Relaxed structures from a DFT study of CH2OH adsorbed on Mo/N-terminated β-Mo2N(001)

They can include metastable forms and reference structures, such as a clean host or a free molecule. Learned potentials proposed many of the starting structures, and made any amorphous part.

A slab (CH3Mo72N36O), relaxed in rev-vdW-DF2 with the first 72 atoms held:
113
Lattice="12.0037 0 0 -3.0009 9.0027 0 0 0 25" pbc="T T F"
Mo 1.511 1.5 6
Mo 7.512 1.5 6
Mo -1.49 4.501 6
Mo 4.511 4.501 6
Mo 1.51 7.502 6
Mo 7.512 7.502 6
N 0.01 0 6.094
N 6.012 0 6.094
N 3.011 3.001 6.094
N 9.013 3.001 6.094
N 0.01 6.002 6.094
N 6.012 6.002 6.094
Mo 4.511 1.5 6.189
Mo 10.513 1.5 6.189
Mo 1.511 4.501 6.189
Mo 7.512 4.501 6.189
Mo -1.49 7.502 6.189
Mo 4.511 7.502 6.189
Mo 3.011 0 7.997
Mo 9.013 0 7.997
Mo 0.01 3.001 7.997
Mo 6.012 3.001 7.997
Mo 3.011 6.002 7.997
Mo 9.013 6.002 7.997
N 1.511 1.5 8.091
N 7.512 1.5 8.091
N -1.49 4.501 8.091
N 4.511 4.501 8.091
N 1.51 7.502 8.091
N 7.512 7.502 8.091
Mo 0.01 0 8.185
Mo 6.012 0 8.185
Mo 3.011 3.001 8.185
Mo 9.013 3.001 8.185
Mo 0.01 6.002 8.185
Mo 6.012 6.002 8.185
Mo 4.511 1.5 9.993
Mo 10.513 1.5 9.993
Mo 1.511 4.501 9.993
Mo 7.512 4.501 9.993
Mo -1.49 7.502 9.993
Mo 4.511 7.502 9.993
N 3.011 0 10.088
N 9.013 0 10.088
N 0.01 3.001 10.088
N 6.012 3.001 10.088
N 3.011 6.002 10.088
N 9.013 6.002 10.088
Mo 1.511 1.5 10.182
Mo 7.512 1.5 10.182
Mo -1.49 4.501 10.182
Mo 4.511 4.501 10.182
Mo 1.51 7.502 10.182
Mo 7.512 7.502 10.182
Mo 0.01 0 11.99
Mo 6.012 0 11.99
Mo 3.011 3.001 11.99
Mo 9.013 3.001 11.99
Mo 0.01 6.002 11.99
Mo 6.012 6.002 11.99
N 4.511 1.5 12.084
N 10.513 1.5 12.084
N 1.511 4.501 12.084
N 7.512 4.501 12.084
N -1.49 7.502 12.084
N 4.511 7.502 12.084
Mo 3.011 0 12.178
Mo 9.013 0 12.178
Mo 0.01 3.001 12.178
Mo 6.012 3.001 12.178
Mo 3.011 6.002 12.178
Mo 9.013 6.002 12.178
N 3.009 2.994 14.032
N 0.006 -0.001 14.068
N 6.01 0 14.063
N 9.012 3.001 14.063
Mo 4.512 4.492 14.113
N 0.011 6 14.057
N 6.009 6.003 14.051
Mo 1.529 1.508 14.168
Mo 7.518 1.49 14.159
Mo -1.49 4.499 14.162
Mo 1.505 7.514 14.151
Mo 7.511 7.502 14.163
Mo 4.494 1.508 14.28
Mo 10.512 1.507 14.267
Mo 1.513 4.508 14.273
Mo 7.503 4.496 14.258
Mo -1.484 7.519 14.264
Mo 4.533 7.523 14.255
Mo -0.023 2.985 15.967
Mo 6.021 2.989 15.975
Mo 2.979 5.931 16.029
Mo -0.026 6.037 16.049
Mo 6.051 6.028 16.046
Mo 9.009 5.995 15.976
Mo 0 8.987 15.998
Mo 6.009 9 15.981
Mo 0.006 0 16.064
Mo 6.003 0.018 16.057
Mo 2.979 3.047 16.098
Mo 8.995 3.02 16.06
N 4.574 4.493 16.22
N 1.505 1.507 16.314
N 7.525 1.491 16.332
N -1.491 4.506 16.334
N 1.506 7.511 16.312
N 7.529 7.514 16.342
C 2.764 5.287 18.143
O 2.635 3.789 18.161
H 3.662 5.541 18.73
H 1.873 5.671 18.666
H 3.154 3.414 18.896

A slab (CH3Mo72N36O), relaxed in rev-vdW-DF2 with the first 72 atoms held:
113
Lattice="12.0037 0 0 -3.0009 9.0027 0 0 0 25" pbc="T T F"
Mo 1.511 1.5 6
Mo 7.512 1.5 6
Mo -1.49 4.501 6
Mo 4.511 4.501 6
Mo 1.51 7.502 6
Mo 7.512 7.502 6
N 0.01 0 6.094
N 6.012 0 6.094
N 3.011 3.001 6.094
N 9.013 3.001 6.094
N 0.01 6.002 6.094
N 6.012 6.002 6.094
Mo 4.511 1.5 6.188
Mo 10.513 1.5 6.188
Mo 1.511 4.501 6.188
Mo 7.512 4.501 6.188
Mo -1.49 7.502 6.188
Mo 4.511 7.502 6.188
Mo 3.011 0 7.997
Mo 9.013 0 7.997
Mo 0.01 3.001 7.997
Mo 6.012 3.001 7.997
Mo 3.011 6.002 7.997
Mo 9.013 6.002 7.997
N 1.511 1.5 8.091
N 7.512 1.5 8.091
N -1.49 4.501 8.091
N 4.511 4.501 8.091
N 1.51 7.502 8.091
N 7.512 7.502 8.091
Mo 0.01 0 8.185
Mo 6.012 0 8.185
Mo 3.011 3.001 8.185
Mo 9.013 3.001 8.185
Mo 0.01 6.002 8.185
Mo 6.012 6.002 8.185
Mo 4.511 1.5 9.993
Mo 10.513 1.5 9.993
Mo 1.511 4.501 9.993
Mo 7.512 4.501 9.993
Mo -1.49 7.502 9.993
Mo 4.511 7.502 9.993
N 3.011 0 10.088
N 9.013 0 10.088
N 0.01 3.001 10.088
N 6.012 3.001 10.088
N 3.011 6.002 10.088
N 9.013 6.002 10.088
Mo 1.511 1.5 10.182
Mo 7.512 1.5 10.182
Mo -1.49 4.501 10.182
Mo 4.511 4.501 10.182
Mo 1.51 7.502 10.182
Mo 7.512 7.502 10.182
Mo 0.01 0 11.99
Mo 6.012 0 11.99
Mo 3.011 3.001 11.99
Mo 9.013 3.001 11.99
Mo 0.01 6.002 11.99
Mo 6.012 6.002 11.99
N 4.511 1.5 12.084
N 10.513 1.5 12.084
N 1.511 4.501 12.084
N 7.512 4.501 12.084
N -1.49 7.502 12.084
N 4.511 7.502 12.084
Mo 3.011 0 12.178
Mo 9.013 0 12.178
Mo 0.01 3.001 12.178
Mo 6.012 3.001 12.178
Mo 3.011 6.002 12.178
Mo 9.013 6.002 12.178
N -2.991 8.992 14.012
N 6.011 0.001 14.062
Mo 1.501 1.484 14.131
N 3.008 3 14.056
N 9.016 2.998 14.059
N 0.01 5.998 14.065
N 6.007 6.001 14.067
Mo 7.517 1.497 14.161
Mo -1.486 4.501 14.166
Mo 4.511 4.498 14.165
Mo 1.517 7.491 14.16
Mo 7.537 7.518 14.168
Mo 4.5 1.495 14.258
Mo 10.519 1.499 14.281
Mo 1.511 4.504 14.268
Mo 7.517 4.517 14.264
Mo -1.507 7.513 14.277
Mo 4.511 7.509 14.265
Mo -0.014 2.952 16.009
Mo 6.007 2.993 15.975
Mo 3.006 5.996 15.979
Mo 8.997 5.996 15.991
Mo 0.026 8.996 15.973
Mo 5.98 8.985 15.971
Mo 5.997 0.017 16.06
Mo 11.974 0.061 16.144
Mo 3.046 3.034 16.052
Mo 8.977 3.038 16.05
Mo 0.003 6.031 16.059
Mo 6.006 6.005 16.063
N 1.569 1.495 16.233
N 7.514 1.505 16.333
N -1.493 4.513 16.318
N 4.53 4.515 16.341
N 1.524 7.498 16.335
N 7.507 7.51 16.319
O -0.372 2.32 18.117
C -0.259 0.824 18.218
H 10.85 0.491 18.769
H 0.634 0.611 18.828
H 0.161 2.748 18.812

A slab (CH3Mo72N36O), relaxed in rev-vdW-DF2 with the first 72 atoms held:
113
Lattice="12.0037 0 0 -3.0009 9.0027 0 0 0 25" pbc="T T F"
Mo 1.511 1.5 6
Mo 7.512 1.5 6
Mo -1.49 4.501 6
Mo 4.511 4.501 6
Mo 1.51 7.502 6
Mo 7.512 7.502 6
N 0.01 0 6.094
N 6.012 0 6.094
N 3.011 3.001 6.094
N 9.013 3.001 6.094
N 0.01 6.002 6.094
N 6.012 6.002 6.094
Mo 4.511 1.5 6.188
Mo 10.513 1.5 6.188
Mo 1.511 4.501 6.188
Mo 7.512 4.501 6.188
Mo -1.49 7.502 6.188
Mo 4.511 7.502 6.188
Mo 3.011 0 7.997
Mo 9.013 0 7.997
Mo 0.01 3.001 7.997
Mo 6.012 3.001 7.997
Mo 3.011 6.002 7.997
Mo 9.013 6.002 7.997
N 1.511 1.5 8.091
N 7.512 1.5 8.091
N -1.49 4.501 8.091
N 4.511 4.501 8.091
N 1.51 7.502 8.091
N 7.512 7.502 8.091
Mo 0.01 0 8.185
Mo 6.012 0 8.185
Mo 3.011 3.001 8.185
Mo 9.013 3.001 8.185
Mo 0.01 6.002 8.185
Mo 6.012 6.002 8.185
Mo 4.511 1.5 9.993
Mo 10.513 1.5 9.993
Mo 1.511 4.501 9.993
Mo 7.512 4.501 9.993
Mo -1.49 7.502 9.993
Mo 4.511 7.502 9.993
N 3.011 0 10.088
N 9.013 0 10.088
N 0.01 3.001 10.088
N 6.012 3.001 10.088
N 3.011 6.002 10.088
N 9.013 6.002 10.088
Mo 1.511 1.5 10.182
Mo 7.512 1.5 10.182
Mo -1.49 4.501 10.182
Mo 4.511 4.501 10.182
Mo 1.51 7.502 10.182
Mo 7.512 7.502 10.182
Mo 0.01 0 11.99
Mo 6.012 0 11.99
Mo 3.011 3.001 11.99
Mo 9.013 3.001 11.99
Mo 0.01 6.002 11.99
Mo 6.012 6.002 11.99
N 4.511 1.5 12.084
N 10.513 1.5 12.084
N 1.511 4.501 12.084
N 7.512 4.501 12.084
N -1.49 7.502 12.084
N 4.511 7.502 12.084
Mo 3.011 0 12.178
Mo 9.013 0 12.178
Mo 0.01 3.001 12.178
Mo 6.012 3.001 12.178
Mo 3.011 6.002 12.178
Mo 9.013 6.002 12.178
N 3.01 2.993 14.033
N 0.007 0 14.069
N 6.011 -0.001 14.062
N 9.01 3.002 14.062
Mo 4.513 4.492 14.117
N 0.012 6.001 14.057
N 6.01 6.004 14.051
Mo 1.534 1.506 14.173
Mo 7.519 1.489 14.159
Mo -1.494 4.504 14.155
Mo 1.504 7.513 14.15
Mo 7.511 7.504 14.164
Mo 4.494 1.506 14.279
Mo 10.51 1.504 14.264
Mo 1.516 4.507 14.274
Mo 7.502 4.494 14.259
Mo -1.484 7.52 14.264
Mo 4.533 7.523 14.256
Mo -0.031 2.982 15.962
Mo 6.025 2.991 15.972
Mo 2.982 5.934 16.029
Mo -0.027 6.03 16.05
Mo 6.051 6.028 16.045
Mo 9.009 5.995 15.977
Mo -0.002 8.984 15.998
Mo 6.009 9.001 15.983
Mo 0.006 0.006 16.066
Mo 6.004 0.013 16.055
Mo 2.981 3.048 16.096
Mo 9.001 3.018 16.059
N 4.577 4.491 16.224
N 1.508 1.511 16.326
N 7.524 1.491 16.333
N -1.493 4.506 16.33
N 1.504 7.508 16.312
N 7.529 7.516 16.34
C 2.752 5.284 18.139
O 2.763 3.776 18.176
H 1.953 3.457 18.617
H 1.815 5.609 18.618
H 3.598 5.588 18.774

A slab (CH3Mo72N36O), relaxed in rev-vdW-DF2 with the first 72 atoms held:
113
Lattice="12.0037 0 0 -3.0009 9.0027 0 0 0 25" pbc="T T F"
Mo 1.511 1.5 6
Mo 7.512 1.5 6
Mo -1.49 4.501 6
Mo 4.511 4.501 6
Mo 1.51 7.502 6
Mo 7.512 7.502 6
N 0.01 0 6.094
N 6.012 0 6.094
N 3.011 3.001 6.094
N 9.013 3.001 6.094
N 0.01 6.002 6.094
N 6.012 6.002 6.094
Mo 4.511 1.5 6.188
Mo 10.513 1.5 6.188
Mo 1.511 4.501 6.188
Mo 7.512 4.501 6.188
Mo -1.49 7.502 6.188
Mo 4.511 7.502 6.188
Mo 3.011 0 7.997
Mo 9.013 0 7.997
Mo 0.01 3.001 7.997
Mo 6.012 3.001 7.997
Mo 3.011 6.002 7.997
Mo 9.013 6.002 7.997
N 1.511 1.5 8.091
N 7.512 1.5 8.091
N -1.49 4.501 8.091
N 4.511 4.501 8.091
N 1.51 7.502 8.091
N 7.512 7.502 8.091
Mo 0.01 0 8.185
Mo 6.012 0 8.185
Mo 3.011 3.001 8.185
Mo 9.013 3.001 8.185
Mo 0.01 6.002 8.185
Mo 6.012 6.002 8.185
Mo 4.511 1.5 9.993
Mo 10.513 1.5 9.993
Mo 1.511 4.501 9.993
Mo 7.512 4.501 9.993
Mo -1.49 7.502 9.993
Mo 4.511 7.502 9.993
N 3.011 0 10.088
N 9.013 0 10.088
N 0.01 3.001 10.088
N 6.012 3.001 10.088
N 3.011 6.002 10.088
N 9.013 6.002 10.088
Mo 1.511 1.5 10.182
Mo 7.512 1.5 10.182
Mo -1.49 4.501 10.182
Mo 4.511 4.501 10.182
Mo 1.51 7.502 10.182
Mo 7.512 7.502 10.182
Mo 0.01 0 11.99
Mo 6.012 0 11.99
Mo 3.011 3.001 11.99
Mo 9.013 3.001 11.99
Mo 0.01 6.002 11.99
Mo 6.012 6.002 11.99
N 4.511 1.5 12.084
N 10.513 1.5 12.084
N 1.511 4.501 12.084
N 7.512 4.501 12.084
N -1.49 7.502 12.084
N 4.511 7.502 12.084
Mo 3.011 0 12.178
Mo 9.013 0 12.178
Mo 0.01 3.001 12.178
Mo 6.012 3.001 12.178
Mo 3.011 6.002 12.178
Mo 9.013 6.002 12.178
N 2.998 3.005 14.046
N 0.008 0.003 14.066
N 9.017 2.995 14.067
Mo 4.519 4.492 14.134
N 0.002 6.008 14.059
N 6.026 5.992 14.056
Mo 1.525 7.5 14.133
N 3.021 8.998 14.055
Mo 1.515 1.501 14.17
Mo 4.515 1.516 14.231
Mo 7.506 1.477 14.186
Mo -1.489 4.501 14.167
Mo 7.523 7.494 14.164
Mo 10.509 1.499 14.27
Mo 1.523 4.505 14.265
Mo 7.52 4.501 14.271
Mo -1.518 7.478 14.261
Mo 4.503 7.504 14.252
Mo 3.052 0.018 15.979
Mo 8.996 0.007 15.994
Mo 0.023 2.997 15.99
Mo 6.021 3.011 15.968
Mo 3.024 6.006 15.974
Mo 9.017 6.001 15.983
Mo 6.003 6.053 16.049
Mo 5.869 0.084 16.118
Mo 3.062 2.986 16.067
Mo 9.028 2.999 16.064
Mo -0.014 5.952 16.055
Mo 8.993 8.992 16.062
N 1.503 7.421 16.245
N 1.5 1.505 16.309
N 7.521 1.495 16.336
N 4.534 4.522 16.265
N 10.497 4.486 16.349
N 7.515 7.503 16.342
C 4.542 0.761 17.837
O 4.334 2.226 17.938
H 3.518 0.27 18.022
H 5.09 0.422 18.736
H 4.121 2.494 18.856
